Relaxed structures: Fm-3m PbS(100) on Pnma MoO3(100)

4 cells of PbS(100) on 5 of MoO3(100), with [01-1] along [02-1]; the film is strained by +3.8% and −1.9% in the plane and −0.1% along its normal. The learned potential PET-MAD placed the film on the substrate, for up to three pairs of terminations. DFT then relaxed up to 6 Å on each side of the interface, with the rest of the substrate held and the rest of the film rigid, and the same atoms of each slab alone.

The interface (30 Mo, 90 O, 32 Pb and 32 S atoms), relaxed in r2SCAN+rVV10:
184
Lattice="-7.3737 3.9015 0 -3.6869 -7.8029 0 0 0 57.6" pbc="T T F"
O -10.141 -3.789 7.177
O -6.455 -3.789 7.177
O -2.768 -3.789 7.177
O -6.455 0.112 7.177
O -2.768 0.112 7.177
Mo -10.141 -3.619 8.833
Mo -6.454 -3.619 8.833
Mo -2.768 -3.619 8.833
Mo -6.454 0.282 8.833
Mo -2.768 0.282 8.833
O -6.456 -5.787 9.05
O -2.769 -5.787 9.05
O -6.456 -1.886 9.05
O -2.769 -1.886 9.05
O -6.456 2.015 9.05
O -8.299 -3.917 9.374
O -4.612 -3.917 9.374
O -8.299 -0.015 9.374
O -4.612 -0.015 9.374
O -0.925 -0.015 9.374
O -10.143 -3.9 11.211
O -6.456 -3.9 11.211
O -2.77 -3.9 11.211
O -6.456 0.001 11.211
O -2.77 0.001 11.211
O -4.614 -5.923 11.511
O -8.301 -2.022 11.511
O -4.614 -2.022 11.511
O -8.3 1.88 11.511
O -4.614 1.88 11.511
Mo -8.297 -4.194 11.739
Mo -4.61 -4.194 11.739
Mo -8.297 -0.292 11.739
Mo -4.61 -0.292 11.739
Mo -0.923 -0.292 11.739
O -8.296 -4.035 13.403
O -4.609 -4.035 13.403
O -8.296 -0.134 13.403
O -4.609 -0.134 13.403
O -0.922 -0.134 13.403
O -6.452 -5.986 13.998
O -10.139 -2.085 13.998
O -6.452 -2.085 13.998
O -2.765 -2.085 13.998
O -6.452 1.817 13.998
Mo -6.452 -6.152 15.664
Mo -10.139 -2.25 15.664
Mo -6.452 -2.25 15.664
Mo -2.765 -2.25 15.664
Mo -6.452 1.651 15.664
O -10.139 -3.984 15.887
O -6.452 -3.984 15.887
O -2.765 -3.984 15.887
O -6.452 -0.082 15.887
O -2.765 -0.082 15.887
O -4.609 -5.853 16.195
O -8.296 -1.951 16.195
O -4.609 -1.951 16.195
O -0.922 -1.951 16.195
O -4.609 1.95 16.195
O -6.452 -5.852 18.015
O -2.765 -5.852 18.015
O -6.452 -1.95 18.015
O -2.765 -1.95 18.015
O -6.452 1.951 18.015
O -8.296 -3.819 18.323
O -4.609 -3.819 18.323
O -8.296 0.082 18.323
O -4.609 0.082 18.323
O -0.922 0.082 18.323
Mo -4.609 -5.553 18.546
Mo -8.296 -1.651 18.546
Mo -4.609 -1.651 18.546
Mo -0.922 -1.651 18.546
Mo -4.609 2.25 18.546
O -4.609 -5.718 20.212
O -8.296 -1.817 20.212
O -4.609 -1.817 20.212
O -0.922 -1.817 20.212
O -4.609 2.085 20.212
O -10.139 -3.767 20.806
O -6.452 -3.767 20.806
O -2.765 -3.767 20.806
O -6.452 0.134 20.806
O -2.765 0.134 20.806
Mo -10.141 -3.604 22.468
Mo -6.455 -3.604 22.468
Mo -2.771 -3.604 22.467
Mo -6.453 0.301 22.468
Mo -2.768 0.298 22.468
O -6.462 -5.771 22.693
O -2.766 -5.771 22.692
O -6.457 -1.871 22.691
O -2.771 -1.871 22.692
O -6.45 2.035 22.692
O -8.299 -3.885 23.026
O -4.613 -3.889 23.004
O -8.297 0.017 23.012
O -4.61 0.008 23.009
O -0.924 0.015 23.007
O -10.139 -3.907 24.84
O -6.455 -3.918 24.833
O -2.771 -3.921 24.821
O -6.443 -0.014 24.794
O -2.786 -0.017 24.817
O -4.619 -5.93 25.122
O -8.301 1.91 25.122
O -8.292 -1.999 25.206
O -4.616 -2.03 25.184
O -4.616 1.893 25.176
Mo -4.615 -0.273 25.349
Mo -8.29 -0.237 25.336
Mo -8.297 -4.159 25.358
Mo -4.607 -4.176 25.356
Mo -0.931 -0.243 25.351
O -4.584 -4.086 27.034
O -8.299 -3.992 27.041
O -4.652 -0.107 27.031
O -0.992 -0.101 27.031
O -8.236 0.015 26.996
Pb -3.917 -5.778 29.614
Pb -2.136 -1.607 29.577
Pb -5.784 0.108 29.604
Pb -7.653 -3.635 29.683
S -4.884 -2.52 29.793
S -8.572 -1.002 29.83
S -3.044 1.019 29.774
S -6.709 3.269 29.795
S -2.073 -1.775 32.441
S -4.01 -5.631 32.472
Pb -4.866 -2.702 32.505
Pb -8.59 -0.779 32.521
S -5.846 0.221 32.507
Pb -3.057 1.17 32.511
Pb -6.71 3.124 32.515
S -7.606 -3.737 32.569
Pb -3.963 -5.655 35.574
Pb -7.65 -3.704 35.574
S -4.885 -2.729 35.574
Pb -2.119 -1.753 35.574
S -8.571 -0.778 35.574
Pb -5.806 0.197 35.574
S -3.041 1.173 35.574
S -6.728 3.123 35.574
S -3.963 -5.655 38.544
S -7.65 -3.704 38.544
Pb -4.885 -2.729 38.544
S -2.119 -1.753 38.544
Pb -8.571 -0.778 38.544
S -5.806 0.197 38.544
Pb -3.041 1.173 38.544
Pb -6.728 3.123 38.544
Pb -3.963 -5.655 41.514
Pb -7.65 -3.704 41.514
S -4.885 -2.729 41.514
Pb -2.119 -1.753 41.514
S -8.571 -0.778 41.514
Pb -5.806 0.197 41.514
S -3.041 1.173 41.514
S -6.728 3.123 41.514
S -3.963 -5.655 44.485
S -7.65 -3.704 44.485
Pb -4.885 -2.729 44.485
S -2.119 -1.753 44.485
Pb -8.571 -0.778 44.485
S -5.806 0.197 44.485
Pb -3.041 1.173 44.485
Pb -6.728 3.123 44.485
Pb -3.959 -5.659 47.578
Pb -7.646 -3.708 47.578
S -4.875 -2.768 47.623
Pb -2.116 -1.758 47.578
S -8.562 -0.818 47.623
Pb -5.802 0.193 47.578
S -3.032 1.133 47.623
S -6.719 3.084 47.623
S -3.94 -5.79 50.353
S -7.627 -3.84 50.353
Pb -4.9 -2.608 50.395
S -2.097 -1.889 50.353
Pb -8.587 -0.657 50.395
S -5.784 0.062 50.353
Pb -3.056 1.294 50.395
Pb -6.743 3.244 50.395

The strained slab of Fm-3m PbS(100) alone (32 Pb and 32 S atoms), relaxed in r2SCAN+rVV10:
64
Lattice="-7.3737 3.9015 0 -3.6869 -7.8029 0 0 0 34.56" pbc="T T F"
Pb -3.936 -5.77 6.92
Pb -7.682 -3.586 6.916
Pb -2.152 -1.634 6.915
Pb -5.779 0.084 6.914
S -4.902 -2.544 6.955
S -8.561 -0.962 6.961
S -3.032 0.99 6.959
S -6.745 3.306 6.955
S -3.979 -5.665 9.698
S -7.633 -3.717 9.695
Pb -4.887 -2.695 9.729
S -2.102 -1.768 9.691
Pb -8.586 -0.773 9.733
S -5.821 0.187 9.696
Pb -3.055 1.177 9.73
Pb -6.733 3.158 9.729
Pb -3.971 -5.64 12.825
Pb -7.658 -3.689 12.825
S -4.893 -2.714 12.825
Pb -2.127 -1.739 12.825
S -8.579 -0.763 12.825
Pb -5.814 0.212 12.825
S -3.049 1.188 12.825
S -6.736 3.138 12.825
S -3.971 -5.64 15.795
S -7.658 -3.689 15.795
Pb -4.893 -2.714 15.795
S -2.127 -1.739 15.795
Pb -8.579 -0.763 15.795
S -5.814 0.212 15.795
Pb -3.049 1.188 15.795
Pb -6.736 3.138 15.795
Pb -3.971 -5.64 18.766
Pb -7.658 -3.689 18.766
S -4.893 -2.714 18.766
Pb -2.127 -1.739 18.766
S -8.579 -0.763 18.766
Pb -5.814 0.212 18.766
S -3.049 1.188 18.766
S -6.736 3.138 18.766
S -3.971 -5.64 21.736
S -7.658 -3.689 21.736
Pb -4.893 -2.714 21.736
S -2.127 -1.739 21.736
Pb -8.579 -0.763 21.736
S -5.814 0.212 21.736
Pb -3.049 1.188 21.736
Pb -6.736 3.138 21.736
Pb -3.967 -5.644 24.829
Pb -7.654 -3.694 24.829
Pb -2.124 -1.743 24.829
Pb -5.81 0.208 24.829
S -4.883 -2.753 24.874
S -8.57 -0.803 24.874
S -3.04 1.148 24.874
S -6.727 3.099 24.874
S -3.948 -5.776 27.604
S -7.635 -3.825 27.604
Pb -4.908 -2.593 27.646
S -2.105 -1.874 27.604
Pb -8.595 -0.642 27.646
S -5.792 0.077 27.604
Pb -3.064 1.308 27.646
Pb -6.751 3.259 27.646
